Relaxed structures from a DFT study of these cases:
- the reaction O-H* + MoOCl4 → O-MoOCl3* + HCl at a full inhibitor layer of acetic acid (bound by AcOH + OH* → C2H3O2* + H2O; 5.4 per nm²), less one molecule per cell, on amorphous Al2O3 with 7.2 OH per nm²
- MoOCl4 adsorbed on a full inhibitor layer of acetic acid (bound by AcOH + OH* → C2H3O2* + H2O; 5.4 per nm²), less one molecule per cell, on amorphous Al2O3 with 7.2 OH per nm²
- the reaction [C2H3O2]* + MoOCl4 → Cl* + [C2H3O2]MoOCl3* at a full inhibitor layer of acetic acid (bound by AcOH + OH* → C2H3O2* + H2O; 5.4 per nm²), less one molecule per cell, on amorphous Al2O3 with 7.2 OH per nm²
- the reaction O-H* + MoOCl4 → O-MoOCl3* + HCl at a full inhibitor layer of acetic acid (bound by AcOH + OH* → C2H3O2* + H2O; 5.4 per nm²) on amorphous Al2O3 with 7.2 OH per nm²
- the reaction [C2H3O2]* + MoOCl4 → Cl* + [C2H3O2]MoOCl3* at a full inhibitor layer of acetic acid (bound by AcOH + OH* → C2H3O2* + H2O; 5.4 per nm²) on amorphous Al2O3 with 7.2 OH per nm²
- MoOCl4 adsorbed on a full inhibitor layer of acetic acid (bound by AcOH + OH* → C2H3O2* + H2O; 5.4 per nm²) on amorphous Al2O3 with 7.2 OH per nm²

They can include metastable forms and reference structures, such as a clean host or a free molecule. Learned potentials proposed many of the starting structures, and made any amorphous part.

A slab (Al36C10H24O66), relaxed in r2SCAN+rVV10 with the first 52 atoms held:
136
Lattice="10.3634 0 0 -0.0736 10.699 0 0 0 27.5" pbc="T T F"
H 0.559 4.656 6
H 9.607 0.713 6.199
H 5.632 10.403 6.731
O 0.467 5.129 6.829
O 9.748 10.666 6.761
H 9.216 6.821 7.071
O 5.081 10.394 7.52
H 5.85 3.325 7.611
H 1.074 0.032 7.696
O 8.667 6.339 7.703
O 9.895 2.857 7.856
O 7.309 9.059 7.923
O 7.394 1.112 8.008
O 5.21 2.731 8.013
O 2.407 3.369 8.13
Al 9.449 4.684 8.081
Al 1.776 5.05 8.104
O 2.843 6.349 8.106
Al 8.641 10.293 8.097
O 1.708 0.529 8.281
Al 1.059 2.227 8.485
Al 5.694 1.061 8.626
O 7.882 4.029 8.639
O 9.609 8.793 8.656
Al 8.473 2.212 8.85
Al 5.698 9.097 8.78
Al 8.071 7.672 8.858
O 3.776 9.044 9.201
Al 3.864 3.176 9.336
O 0.419 4.942 9.326
O 9.387 0.712 9.424
Al 3.141 7.388 9.432
O 4.031 1.361 9.509
O 6.329 7.542 9.528
Al 2.936 10.63 9.5
O 5.972 10.427 9.972
Al 6.879 4.149 10.114
O 0.801 2.328 10.245
O 5.134 4.168 10.174
Al 10.305 8.272 10.16
O 1.593 7.613 10.329
O 9.011 7.104 10.36
O 7.605 2.534 10.503
O 2.728 4.054 10.619
Al 0.226 0.58 10.739
O 4.096 6.629 10.674
Al 0.954 4.024 10.781
O 1.936 10.629 10.955
O 7.274 5.504 11.122
Al 5.875 6.843 11.183
O 9.971 9.604 11.252
Al 4.009 4.947 11.604
Al 5.883 10.177 11.633
Al 8.896 5.906 11.684
O 10.038 4.502 11.929
Al 8.068 1.853 12.097
Al 1.974 7.303 12.098
O 6.387 8.505 12.111
O 9.751 1.266 12.286
O 2.43 5.66 12.538
O 4.408 10.6 12.516
O 6.84 0.674 12.563
O 5.268 5.946 12.629
O 0.29 7.46 12.728
Al 2.56 10.396 12.674
O 4.532 3.608 12.766
Al 10.04 9.119 12.922
O 2.869 8.539 13.027
O 2.331 1.432 13.23
O 7.731 3.195 13.21
O 8.57 5.89 13.433
O 0.881 10.179 13.569
Al 6.066 3.451 13.737
Al 0.464 1.175 13.833
Al 3.519 2.57 13.75
Al 9.464 4.272 13.794
Al 6.905 8.589 13.833
O 8.685 8.557 13.941
Al 5.436 0.378 14.02
O 0.202 2.877 14.34
Al 2.117 5.404 14.26
Al 5.102 6.139 14.336
Al 9.667 6.933 14.438
O 5.12 2.04 14.5
H 1.542 3.328 14.648
O 0.416 5.499 14.594
O 5.485 7.833 14.596
O 2.519 3.717 14.684
Al 3.648 8.331 14.679
O 6.7 10.126 14.736
O 6.092 4.796 14.945
O 3.426 6.435 14.858
O 4.022 10.142 14.962
O 9.379 0.891 15.228
O 8.707 3.98 15.525
O 0.467 7.994 15.452
H 3.327 10.614 15.462
O 1.86 1.01 15.809
Al 7.998 10.602 15.809
O 8.402 6.66 15.88
Al 9.647 2.536 15.966
Al 7.508 5.123 16.006
O 2.51 8.505 16.122
H 8.192 7.49 16.353
C 1.325 8.132 16.356
C 1.801 1.807 16.767
O 8.247 9.166 16.871
O 7.109 0.925 16.965
O 0.793 2.566 16.992
O 5.563 6.5 17.175
H 3.46 2.905 17.462
H 3.678 1.147 17.582
O 8.67 2.384 17.572
C 2.965 1.959 17.705
O 6.944 4.845 17.692
C 7.611 1.763 17.794
C 0.968 7.881 17.786
H 0.086 7.25 17.852
C 5.949 5.649 17.973
C 8.475 9.303 18.172
H 1.814 7.423 18.296
H 0.761 8.84 18.269
H 8.262 7.198 18.587
O 9.016 10.284 18.645
H 2.611 2.019 18.733
H 5.812 1.976 18.906
H 6.878 8.191 18.997
C 7.97 8.161 19.008
C 6.887 1.972 19.08
C 5.33 5.46 19.327
H 4.867 4.472 19.377
H 4.582 6.224 19.515
H 7.214 2.892 19.554
H 7.124 1.121 19.723
H 8.335 8.254 20.028
H 6.106 5.486 20.094

A slab (Al36C10Cl4H24MoO67), relaxed in r2SCAN+rVV10 with the first 52 atoms held:
142
Lattice="10.3634 0 0 -0.0736 10.699 0 0 0 30" pbc="T T F"
H 0.559 4.656 6
H 9.607 0.713 6.199
H 5.632 10.403 6.731
O 0.467 5.129 6.829
O 9.748 10.666 6.761
H 9.216 6.821 7.071
O 5.081 10.394 7.52
H 5.85 3.325 7.611
H 1.074 0.032 7.696
O 8.667 6.339 7.703
O 9.895 2.857 7.856
O 7.309 9.059 7.923
O 7.394 1.112 8.008
O 5.21 2.731 8.013
O 2.407 3.369 8.13
Al 9.449 4.684 8.081
Al 1.776 5.05 8.104
O 2.843 6.349 8.106
Al 8.641 10.293 8.097
O 1.708 0.529 8.281
Al 1.059 2.227 8.485
Al 5.694 1.061 8.626
O 7.882 4.029 8.639
O 9.609 8.793 8.656
Al 8.473 2.212 8.85
Al 5.698 9.097 8.78
Al 8.071 7.672 8.858
O 3.776 9.044 9.201
Al 3.864 3.176 9.336
O 0.419 4.942 9.326
O 9.387 0.712 9.424
Al 3.141 7.388 9.432
O 4.031 1.361 9.509
O 6.329 7.542 9.528
Al 2.936 10.63 9.5
O 5.972 10.427 9.972
Al 6.879 4.149 10.114
O 0.801 2.328 10.245
O 5.134 4.168 10.174
Al 10.305 8.272 10.16
O 1.593 7.613 10.329
O 9.011 7.104 10.36
O 7.605 2.534 10.503
O 2.728 4.054 10.619
Al 0.226 0.58 10.739
O 4.096 6.629 10.674
Al 0.954 4.024 10.781
O 1.936 10.629 10.955
O 7.274 5.504 11.122
Al 5.875 6.843 11.183
O 9.971 9.604 11.252
Al 4.009 4.947 11.604
Al 5.904 10.167 11.63
Al 8.897 5.907 11.692
O 10.033 4.494 11.933
Al 8.074 1.853 12.104
Al 1.957 7.291 12.09
O 6.391 8.5 12.117
O 9.77 1.279 12.286
O 2.414 5.65 12.535
O 4.418 10.596 12.486
O 6.858 0.66 12.57
O 5.263 5.95 12.628
O 0.281 7.457 12.724
Al 2.584 10.374 12.667
O 4.534 3.628 12.771
Al 10.028 9.123 12.932
O 2.855 8.527 13.007
O 2.351 1.461 13.162
O 7.728 3.2 13.215
O 8.548 5.879 13.438
O 0.876 10.203 13.56
Al 0.596 1.238 13.743
Al 3.526 2.585 13.732
Al 6.068 3.459 13.751
Al 9.401 4.254 13.816
O 8.674 8.526 13.923
Al 6.9 8.6 13.852
Al 5.423 0.376 14.002
Al 2.082 5.406 14.254
Al 5.084 6.139 14.334
O 0.081 2.813 14.375
Al 9.636 6.925 14.446
O 5.103 2.038 14.474
O 0.383 5.473 14.6
O 5.451 7.837 14.58
H 1.544 3.324 14.713
O 2.489 3.705 14.679
Al 3.625 8.32 14.661
O 6.637 10.112 14.768
O 3.4 6.425 14.852
O 3.928 10.159 14.864
O 6.066 4.796 14.956
O 0.49 7.977 15.421
H 3.317 10.587 15.485
O 8.988 0.96 15.628
O 8.646 4.019 15.575
O 1.675 1.002 15.675
O 8.391 6.678 15.909
Al 9.529 2.555 16.015
Al 7.443 5.164 16.068
O 2.514 8.513 16.131
Al 7.628 10.657 16.124
C 1.311 8.181 16.346
H 8.154 7.502 16.383
C 1.676 1.733 16.693
O 0.741 2.56 16.968
O 5.679 6.521 17.049
O 8.024 9.145 17.045
H 3.704 2.136 17.153
Cl 6.175 0.862 17.397
C 2.836 1.675 17.634
H 3.117 0.641 17.837
O 8.676 2.615 17.801
O 6.904 4.849 17.779
C 0.885 8.068 17.773
C 5.922 5.692 17.934
H 0.058 7.367 17.863
H 0.543 9.05 18.111
C 8.319 9.279 18.328
H 1.725 7.767 18.394
H 2.622 2.203 18.559
H 8.189 7.154 18.701
O 8.817 10.294 18.785
C 8.805 2.394 18.987
C 5.134 5.598 19.2
H 4.334 6.333 19.209
C 7.95 8.102 19.184
H 0.196 1.319 19.314
H 4.715 4.593 19.289
H 6.865 8.131 19.319
H 0.383 3.067 19.479
C 10.098 2.224 19.708
O 7.711 2.277 19.736
H 5.793 5.757 20.055
H 8.434 8.17 20.155
Cl 4.951 1.783 20.487
H 9.95 2.122 20.779
Cl 8.24 4.62 21.246
Mo 6.803 2.795 21.315
O 7.426 1.756 22.44
Cl 5.474 4.134 22.627

A slab (Al36C10Cl4H24MoO67), relaxed in r2SCAN+rVV10 with the first 52 atoms held:
142
Lattice="10.3634 0 0 -0.0736 10.699 0 0 0 30" pbc="T T F"
H 0.559 4.656 6
H 9.607 0.713 6.199
H 5.632 10.403 6.731
O 0.467 5.129 6.829
O 9.748 10.666 6.761
H 9.216 6.821 7.071
O 5.081 10.394 7.52
H 5.85 3.325 7.611
H 1.074 0.032 7.696
O 8.667 6.339 7.703
O 9.895 2.857 7.856
O 7.309 9.059 7.923
O 7.394 1.112 8.008
O 5.21 2.731 8.013
O 2.407 3.369 8.13
Al 9.449 4.684 8.081
Al 1.776 5.05 8.104
O 2.843 6.349 8.106
Al 8.641 10.293 8.097
O 1.708 0.529 8.281
Al 1.059 2.227 8.485
Al 5.694 1.061 8.626
O 7.882 4.029 8.639
O 9.609 8.793 8.656
Al 8.473 2.212 8.85
Al 5.698 9.097 8.78
Al 8.071 7.672 8.858
O 3.776 9.044 9.201
Al 3.864 3.176 9.336
O 0.419 4.942 9.326
O 9.387 0.712 9.424
Al 3.141 7.388 9.432
O 4.031 1.361 9.509
O 6.329 7.542 9.528
Al 2.936 10.63 9.5
O 5.972 10.427 9.972
Al 6.879 4.149 10.114
O 0.801 2.328 10.245
O 5.134 4.168 10.174
Al 10.305 8.272 10.16
O 1.593 7.613 10.329
O 9.011 7.104 10.36
O 7.605 2.534 10.503
O 2.728 4.054 10.619
Al 0.226 0.58 10.739
O 4.096 6.629 10.674
Al 0.954 4.024 10.781
O 1.936 10.629 10.955
O 7.274 5.504 11.122
Al 5.875 6.843 11.183
O 9.971 9.604 11.252
Al 4.009 4.947 11.604
Al 5.911 10.159 11.626
Al 8.894 5.903 11.689
O 10.033 4.492 11.935
Al 8.076 1.855 12.105
Al 1.959 7.291 12.089
O 6.387 8.495 12.122
O 9.773 1.279 12.289
O 2.409 5.648 12.54
O 4.421 10.605 12.459
O 6.862 0.657 12.565
O 5.265 5.95 12.627
O 0.292 7.468 12.741
Al 2.595 10.38 12.675
O 4.522 3.644 12.787
Al 10.027 9.134 12.93
O 2.864 8.526 12.993
O 2.351 1.472 13.161
O 7.723 3.202 13.217
O 8.55 5.884 13.435
O 0.879 10.204 13.567
Al 0.607 1.244 13.748
Al 3.522 2.591 13.748
Al 6.064 3.463 13.758
Al 9.396 4.256 13.821
O 8.673 8.533 13.909
Al 6.9 8.593 13.86
Al 5.436 0.385 13.971
Al 2.074 5.412 14.261
Al 5.078 6.131 14.332
O 0.05 2.799 14.396
Al 9.639 6.942 14.435
O 5.107 2.039 14.459
O 0.372 5.473 14.602
O 5.456 7.821 14.596
Al 3.63 8.309 14.64
O 2.482 3.709 14.703
H 1.547 3.323 14.758
O 6.619 10.104 14.759
O 3.917 10.169 14.795
O 3.397 6.427 14.851
O 6.06 4.799 14.971
O 0.466 7.968 15.467
H 3.443 10.546 15.547
O 8.633 4.03 15.575
O 8.909 0.945 15.673
O 1.634 1 15.669
O 8.351 6.714 15.879
Al 9.472 2.539 16.013
Al 7.442 5.185 16.066
O 2.506 8.591 16.074
Al 7.524 10.672 16.165
C 1.261 8.494 16.281
H 8.14 7.523 16.388
C 1.581 1.65 16.739
O 0.637 2.46 17.027
O 5.609 6.463 17.148
O 7.905 9.163 17.1
Cl 5.984 0.882 17.313
H 0.119 9.93 17.309
H 3.448 2.277 17.488
C 0.74 9.066 17.554
H 3.164 0.559 17.699
C 2.684 1.534 17.741
O 8.561 2.598 17.787
O 7 4.891 17.805
Cl 0.51 5.489 17.771
C 5.96 5.659 18.014
H 0.102 8.335 18.048
H 1.55 9.359 18.216
C 8.149 9.308 18.394
H 2.318 1.744 18.744
H 8.298 7.175 18.68
O 8.487 10.37 18.885
C 8.662 2.803 18.975
C 7.95 8.063 19.212
C 5.249 5.484 19.318
H 4.828 4.476 19.356
H 4.455 6.217 19.426
H 6.875 7.944 19.373
H 6.751 2.115 19.496
O 9.779 3.37 19.46
Mo 0.441 4.886 19.946
C 7.663 2.43 19.996
H 5.959 5.564 20.144
H 8.448 8.157 20.173
O 1.818 4.083 20.398
Cl 1.162 7.007 20.482
H 8.069 1.589 20.563
H 7.5 3.263 20.681
Cl 9.29 5.165 21.665

A slab (Al36C10H24O66), relaxed in r2SCAN+rVV10 with the first 52 atoms held:
136
Lattice="10.3634 0 0 -0.0736 10.699 0 0 0 27.5" pbc="T T F"
H 0.559 4.656 6
H 9.607 0.713 6.199
H 5.632 10.403 6.731
O 0.467 5.129 6.829
O 9.748 10.666 6.761
H 9.216 6.821 7.071
O 5.081 10.394 7.52
H 5.85 3.325 7.611
H 1.074 0.032 7.696
O 8.667 6.339 7.703
O 9.895 2.857 7.856
O 7.309 9.059 7.923
O 7.394 1.112 8.008
O 5.21 2.731 8.013
O 2.407 3.369 8.13
Al 9.449 4.684 8.081
Al 1.776 5.05 8.104
O 2.843 6.349 8.106
Al 8.641 10.293 8.097
O 1.708 0.529 8.281
Al 1.059 2.227 8.485
Al 5.694 1.061 8.626
O 7.882 4.029 8.639
O 9.609 8.793 8.656
Al 8.473 2.212 8.85
Al 5.698 9.097 8.78
Al 8.071 7.672 8.858
O 3.776 9.044 9.201
Al 3.864 3.176 9.336
O 0.419 4.942 9.326
O 9.387 0.712 9.424
Al 3.141 7.388 9.432
O 4.031 1.361 9.509
O 6.329 7.542 9.528
Al 2.936 10.63 9.5
O 5.972 10.427 9.972
Al 6.879 4.149 10.114
O 0.801 2.328 10.245
O 5.134 4.168 10.174
Al 10.305 8.272 10.16
O 1.593 7.613 10.329
O 9.011 7.104 10.36
O 7.605 2.534 10.503
O 2.728 4.054 10.619
Al 0.226 0.58 10.739
O 4.096 6.629 10.674
Al 0.954 4.024 10.781
O 1.936 10.629 10.955
O 7.274 5.504 11.122
Al 5.875 6.843 11.183
O 9.971 9.604 11.252
Al 4.009 4.947 11.604
Al 5.902 10.181 11.635
Al 8.892 5.904 11.682
O 10.041 4.515 11.933
Al 8.087 1.853 12.097
Al 1.971 7.307 12.105
O 6.391 8.504 12.113
O 9.777 1.287 12.243
O 2.413 5.655 12.539
O 4.425 10.605 12.516
O 6.866 0.663 12.578
O 5.266 5.95 12.635
Al 2.58 10.396 12.66
O 4.521 3.622 12.791
O 0.293 7.482 12.767
Al 10.047 9.148 12.932
O 2.896 8.532 13.011
O 2.355 1.448 13.224
O 7.729 3.19 13.222
O 8.565 5.902 13.433
O 0.938 10.178 13.517
Al 6.065 3.462 13.747
Al 0.514 1.181 13.792
Al 3.514 2.587 13.784
Al 9.466 4.293 13.812
Al 6.881 8.591 13.841
Al 5.43 0.387 14.023
O 8.67 8.607 13.96
O 0.145 2.877 14.332
Al 2.095 5.4 14.26
Al 5.081 6.143 14.346
Al 9.646 6.956 14.445
O 5.122 2.046 14.518
O 0.394 5.514 14.616
O 5.46 7.84 14.596
H 1.538 3.321 14.73
O 2.494 3.719 14.724
Al 3.632 8.34 14.678
O 6.663 10.125 14.777
O 9.437 0.752 14.908
O 3.399 6.439 14.854
O 6.072 4.801 14.958
O 3.996 10.159 14.961
O 0.382 8.025 15.517
H 3.289 10.611 15.458
O 8.646 3.943 15.578
Al 8.116 10.54 15.658
O 1.7 1.033 15.791
Al 9.411 2.364 15.782
O 8.338 6.673 15.85
Al 7.473 5.119 16.039
O 2.454 8.519 16.082
C 1.347 7.952 16.32
H 8.136 7.465 16.379
O 7.895 1.404 16.624
C 1.346 1.494 16.898
O 8.207 9.253 16.888
O 0.296 2.221 17.066
H 5.256 1.351 17.236
O 5.408 6.554 17.175
H 0.351 6.546 17.601
C 1.233 7.183 17.596
H 5.978 10.537 17.63
O 6.927 5.027 17.727
H 2.141 6.592 17.72
C 7.272 1.61 17.82
C 5.962 0.885 17.931
H 2.828 0.397 17.979
C 5.917 5.813 18.012
C 8.988 9.307 17.967
C 2.177 1.258 18.12
O 9.929 10.065 18.063
H 2.791 2.146 18.298
H 1.187 7.895 18.424
O 7.741 2.336 18.648
H 8.526 7.324 18.653
H 5.583 0.961 18.947
H 1.527 1.112 18.98
C 8.566 8.344 19.043
C 5.442 5.732 19.432
H 7.554 8.6 19.368
H 5.091 4.718 19.631
H 4.646 6.448 19.614
H 9.248 8.393 19.887
H 6.279 5.905 20.11

A slab (Al36C10Cl4H24MoO67), relaxed in r2SCAN+rVV10 with the first 52 atoms held:
142
Lattice="10.3634 0 0 -0.0736 10.699 0 0 0 30" pbc="T T F"
H 0.559 4.656 6
H 9.607 0.713 6.199
H 5.632 10.403 6.731
O 0.467 5.129 6.829
O 9.748 10.666 6.761
H 9.216 6.821 7.071
O 5.081 10.394 7.52
H 5.85 3.325 7.611
H 1.074 0.032 7.696
O 8.667 6.339 7.703
O 9.895 2.857 7.856
O 7.309 9.059 7.923
O 7.394 1.112 8.008
O 5.21 2.731 8.013
O 2.407 3.369 8.13
Al 9.449 4.684 8.081
Al 1.776 5.05 8.104
O 2.843 6.349 8.106
Al 8.641 10.293 8.097
O 1.708 0.529 8.281
Al 1.059 2.227 8.485
Al 5.694 1.061 8.626
O 7.882 4.029 8.639
O 9.609 8.793 8.656
Al 8.473 2.212 8.85
Al 5.698 9.097 8.78
Al 8.071 7.672 8.858
O 3.776 9.044 9.201
Al 3.864 3.176 9.336
O 0.419 4.942 9.326
O 9.387 0.712 9.424
Al 3.141 7.388 9.432
O 4.031 1.361 9.509
O 6.329 7.542 9.528
Al 2.936 10.63 9.5
O 5.972 10.427 9.972
Al 6.879 4.149 10.114
O 0.801 2.328 10.245
O 5.134 4.168 10.174
Al 10.305 8.272 10.16
O 1.593 7.613 10.329
O 9.011 7.104 10.36
O 7.605 2.534 10.503
O 2.728 4.054 10.619
Al 0.226 0.58 10.739
O 4.096 6.629 10.674
Al 0.954 4.024 10.781
O 1.936 10.629 10.955
O 7.274 5.504 11.122
Al 5.875 6.843 11.183
O 9.971 9.604 11.252
Al 4.009 4.947 11.604
Al 5.874 10.153 11.631
Al 8.892 5.911 11.687
O 10.037 4.518 11.912
Al 8.037 1.861 12.085
Al 1.992 7.287 12.105
O 6.402 8.501 12.12
O 9.716 1.274 12.226
O 4.407 10.606 12.532
O 6.841 0.651 12.561
O 2.437 5.633 12.558
O 5.271 5.938 12.629
O 0.322 7.461 12.735
Al 2.557 10.409 12.698
O 4.501 3.61 12.789
Al 10.062 9.11 12.919
O 2.873 8.556 13.02
O 7.702 3.197 13.183
O 2.336 1.425 13.38
O 8.593 5.906 13.439
O 0.865 10.225 13.551
Al 0.394 1.234 13.714
Al 6.065 3.472 13.74
Al 3.551 2.566 13.819
Al 9.497 4.296 13.784
Al 6.952 8.58 13.855
O 8.723 8.56 13.932
Al 5.51 0.389 13.992
O 0.173 2.898 14.241
Al 2.139 5.379 14.29
Al 5.125 6.14 14.349
O 5.165 2.033 14.498
Al 9.699 6.944 14.469
O 0.443 5.493 14.607
O 5.511 7.835 14.572
Al 3.683 8.317 14.643
O 3.442 6.455 14.831
O 6.761 10.132 14.754
O 2.744 3.77 14.879
O 6.116 4.802 14.943
O 4.1 10.145 14.941
O 9.482 0.898 15.19
H 2.114 3.406 15.534
O 8.701 3.953 15.508
O 0.547 7.988 15.461
Al 8.117 0 15.793
O 8.462 6.665 15.848
Al 9.733 2.575 15.877
H 3.997 10.336 15.879
Al 7.543 5.144 15.99
O 2.587 8.535 16.1
C 1.416 8.115 16.36
H 1.793 0.249 16.451
H 8.58 7.109 16.729
O 7.097 1.141 16.799
O 0.948 2.665 16.789
O 8.511 9.51 16.993
O 5.714 6.643 17.105
H 0.43 0.022 17.518
C 1.443 0.434 17.468
O 8.843 2.268 17.553
C 1.367 1.899 17.747
C 7.644 1.906 17.671
O 7.07 4.999 17.7
H 0.683 6.785 17.819
C 1.101 7.791 17.775
Cl 2.988 4.887 18.031
C 6.198 5.938 17.993
H 0.317 8.451 18.141
C 8.101 8.872 18.06
O 8.398 7.698 18.241
H 1.994 10.629 18.201
H 5.939 2.859 18.443
H 1.988 7.856 18.399
H 6.401 10.031 18.603
C 6.819 2.343 18.828
O 1.713 2.321 18.853
Cl 10.231 4.752 19.078
C 7.3 9.629 19.073
H 6.456 1.474 19.375
C 5.883 6.091 19.443
H 7.886 10.47 19.45
H 7.38 3.009 19.475
H 5.125 6.856 19.594
H 5.53 5.142 19.849
H 7.03 8.976 19.898
Mo 1.921 4.252 20.013
H 6.805 6.351 19.966
Cl 3.891 3.197 20.674
O 2.154 5.694 20.803
Cl 0.824 3.053 21.642

A slab (Al36C10Cl4H24MoO67), relaxed in r2SCAN+rVV10 with the first 52 atoms held:
142
Lattice="10.3634 0 0 -0.0736 10.699 0 0 0 30" pbc="T T F"
H 0.559 4.656 6
H 9.607 0.713 6.199
H 5.632 10.403 6.731
O 0.467 5.129 6.829
O 9.748 10.666 6.761
H 9.216 6.821 7.071
O 5.081 10.394 7.52
H 5.85 3.325 7.611
H 1.074 0.032 7.696
O 8.667 6.339 7.703
O 9.895 2.857 7.856
O 7.309 9.059 7.923
O 7.394 1.112 8.008
O 5.21 2.731 8.013
O 2.407 3.369 8.13
Al 9.449 4.684 8.081
Al 1.776 5.05 8.104
O 2.843 6.349 8.106
Al 8.641 10.293 8.097
O 1.708 0.529 8.281
Al 1.059 2.227 8.485
Al 5.694 1.061 8.626
O 7.882 4.029 8.639
O 9.609 8.793 8.656
Al 8.473 2.212 8.85
Al 5.698 9.097 8.78
Al 8.071 7.672 8.858
O 3.776 9.044 9.201
Al 3.864 3.176 9.336
O 0.419 4.942 9.326
O 9.387 0.712 9.424
Al 3.141 7.388 9.432
O 4.031 1.361 9.509
O 6.329 7.542 9.528
Al 2.936 10.63 9.5
O 5.972 10.427 9.972
Al 6.879 4.149 10.114
O 0.801 2.328 10.245
O 5.134 4.168 10.174
Al 10.305 8.272 10.16
O 1.593 7.613 10.329
O 9.011 7.104 10.36
O 7.605 2.534 10.503
O 2.728 4.054 10.619
Al 0.226 0.58 10.739
O 4.096 6.629 10.674
Al 0.954 4.024 10.781
O 1.936 10.629 10.955
O 7.274 5.504 11.122
Al 5.875 6.843 11.183
O 9.971 9.604 11.252
Al 4.009 4.947 11.604
Al 5.878 10.149 11.626
Al 8.891 5.914 11.693
O 10.039 4.524 11.911
Al 8.045 1.856 12.081
Al 1.989 7.284 12.106
O 6.402 8.502 12.131
O 9.722 1.266 12.228
O 4.406 10.605 12.51
O 6.841 0.651 12.551
O 2.44 5.634 12.565
O 5.264 5.951 12.64
O 0.319 7.461 12.743
Al 2.561 10.399 12.694
O 4.522 3.598 12.755
Al 10.055 9.109 12.921
O 2.876 8.548 13.019
O 7.713 3.188 13.182
O 2.341 1.419 13.358
O 8.595 5.899 13.449
O 0.871 10.21 13.551
Al 0.414 1.224 13.709
Al 6.072 3.463 13.719
Al 3.554 2.567 13.778
Al 9.515 4.292 13.782
Al 6.945 8.599 13.869
O 8.717 8.556 13.942
Al 5.497 0.395 13.97
O 0.202 2.898 14.218
Al 2.143 5.389 14.301
Al 5.137 6.142 14.369
O 5.156 2.033 14.486
Al 9.695 6.94 14.482
O 0.445 5.493 14.61
O 5.519 7.842 14.605
Al 3.667 8.313 14.65
O 2.763 3.773 14.843
O 3.446 6.465 14.846
O 6.747 10.167 14.754
O 6.134 4.786 14.916
O 4.089 10.143 14.91
O 9.511 0.893 15.179
H 2.112 3.343 15.442
O 8.743 3.93 15.511
O 0.516 7.973 15.506
Al 8.103 0.069 15.776
H 3.916 10.383 15.826
Al 9.807 2.565 15.869
O 8.444 6.636 15.876
Al 7.552 5.087 15.981
O 2.554 8.601 16.098
C 1.343 8.325 16.38
O 1.143 2.421 16.582
H 8.543 7.087 16.746
O 7.204 1.311 16.791
O 8.362 9.546 16.988
H 3.665 1.795 17.063
O 5.584 6.448 17.073
H 2.646 0.353 17.254
O 9.038 2.279 17.567
C 2.911 1.317 17.698
C 7.844 1.926 17.722
C 1.686 2.181 17.731
O 7.008 4.858 17.662
H 5.59 8.698 17.713
C 0.927 8.496 17.802
C 7.667 8.843 17.85
H 0.451 9.476 17.898
Cl 2.644 5.15 18.019
C 6.088 5.75 17.955
H 6.122 10.366 18.048
H 0.173 7.763 18.08
O 8.105 7.778 18.271
C 6.304 9.318 18.266
H 1.791 8.444 18.461
H 3.309 1.173 18.699
O 1.245 2.623 18.794
H 6.106 2.348 18.876
Cl 9.91 5.183 18.899
C 7.168 2.164 19.024
H 6.155 9.105 19.324
C 5.751 5.87 19.402
H 7.641 2.991 19.546
H 7.275 1.256 19.627
H 4.903 6.533 19.551
H 5.53 4.889 19.822
H 6.633 6.262 19.912
Mo 1.48 4.524 19.966
Cl 3.42 3.437 20.702
O 1.74 5.926 20.812
Cl 0.24 3.348 21.495
